Relaxed surfaces of NaAgF2 (R-3m)

Miller indices refer to the conventional cell with roughly a = 3.4 Å, c = 16.6 Å. A slab's termination, or an adsorbate's site, needn't be the most stable one. Unless it was free, the lattice is the bulk crystal's, which may come from another functional.

A (10-17) slab (14 Ag, 28 F and 14 Na atoms), relaxed in r2SCAN with the first 22 atoms held:
56
Lattice="6.4965 0 0 -1.6241 8.7783 0 0 0 27.8951" pbc="T T F"
Na 0 2.468 11.484
Na 3.248 2.468 11.484
F 1.624 0.914 11.823
F 4.872 0.914 11.823
Ag 1.624 7.909 12.418
Ag 4.872 7.909 12.418
F 0 6.126 13.014
F 3.248 6.126 13.014
Na 1.624 4.571 13.352
Na 4.872 4.571 13.352
F 0 3.017 13.69
F 3.248 3.017 13.69
Ag 1.624 1.234 14.286
Ag 4.872 1.234 14.286
F 1.624 8.229 14.882
F 4.872 8.229 14.882
Na 0 6.675 15.22
Na 3.248 6.675 15.22
F 1.624 5.12 15.558
F 4.872 5.12 15.558
Ag 0 3.337 16.154
Ag 3.248 3.337 16.154
F 0.02 8.147 7.361
Na 1.518 6.718 7.773
Na 5.026 6.708 7.754
F 3.27 5.438 7.936
F 0.03 5.146 8.245
Ag 1.724 3.59 8.739
Ag 4.768 3.637 8.741
Na 1.604 0.358 9.337
F 3.263 1.907 9.284
F -0.037 1.968 9.273
Na 4.886 0.414 9.661
F 4.808 7.563 9.845
F 1.696 7.571 9.864
Ag 3.25 5.771 10.518
Ag 0.001 5.882 10.618
F 4.869 4.047 11.188
F 1.63 4.051 11.181
F 4.875 1.548 16.771
F 1.625 1.564 16.79
Na 0.001 0.028 17.053
Na 3.247 0.002 17.117
F -0.043 7.221 17.395
F 3.28 7.218 17.402
Ag 1.606 5.401 18.04
Ag 4.913 5.508 18.127
F -0.026 3.665 18.604
F 3.338 3.758 18.583
Na 1.673 2.228 18.964
Na 4.866 2.168 18.954
F 3.252 0.662 19.314
F 0.012 0.539 19.367
Ag -0.103 7.704 19.814
Ag 3.359 7.677 19.797
F 1.612 6.423 20.253
